Relaxed structures: Fm-3m PbS(100) on Fm-3m RbH(100)

1 cell of PbS(100) on 1 of RbH(100), with [01-1] along [011]; the film is strained by +0.3% and +0.3% in the plane and +0.1% along its normal. The learned potential PET-MAD placed the film on the substrate, for up to three pairs of terminations. DFT then relaxed up to 6 Å on each side of the interface, with the rest of the substrate held and the rest of the film rigid, and the same atoms of each slab alone.

The interface (7 H, 8 Pb, 7 Rb and 8 S atoms), relaxed in r2SCAN+rVV10:
30
Lattice="4.2148 0 0 0 4.2148 0 0 0 56" pbc="T T F"
H 2.102 2.103 7.247
Rb 4.214 4.213 7.173
H 4.213 0.002 10.138
Rb 2.117 2.116 10.153
Rb 0 0 13.133
H 2.107 2.107 13.133
H 0 0 16.113
Rb 2.107 2.107 16.113
Rb 0 0 19.094
H 2.107 2.107 19.094
H 0.015 0.029 22.031
Rb 2.118 2.129 22.056
Rb 0.024 0.095 24.954
H 2.131 2.207 25.126
Pb 2.186 2.269 27.989
S 0.162 0.232 28.1
Pb 0.12 0.209 30.935
S 2.233 2.309 30.875
S 0.112 0.213 33.976
Pb 2.22 2.321 33.976
Pb 0.112 0.213 36.952
S 2.22 2.321 36.952
S 0.112 0.213 39.929
Pb 2.22 2.321 39.929
Pb 0.112 0.213 42.905
S 2.22 2.321 42.905
Pb 2.222 2.321 46.015
S 0.118 0.212 46.056
Pb 0.115 0.209 48.827
S 2.224 2.322 48.786

The strained slab of Fm-3m PbS(100) alone (8 Pb and 8 S atoms), relaxed in r2SCAN+rVV10:
16
Lattice="4.2148 0 0 0 4.2148 0 0 0 34.56" pbc="T T F"
S 0.141 0.244 6.936
Pb 2.196 2.289 6.892
Pb 0.118 0.217 9.707
S 2.232 2.327 9.666
S 0.112 0.213 12.817
Pb 2.22 2.321 12.817
Pb 0.112 0.213 15.793
S 2.22 2.321 15.793
S 0.112 0.213 18.77
Pb 2.22 2.321 18.77
Pb 0.112 0.213 21.746
S 2.22 2.321 21.746
S 0.118 0.212 24.897
Pb 2.222 2.321 24.856
S 2.224 2.322 27.627
Pb 0.115 0.209 27.668
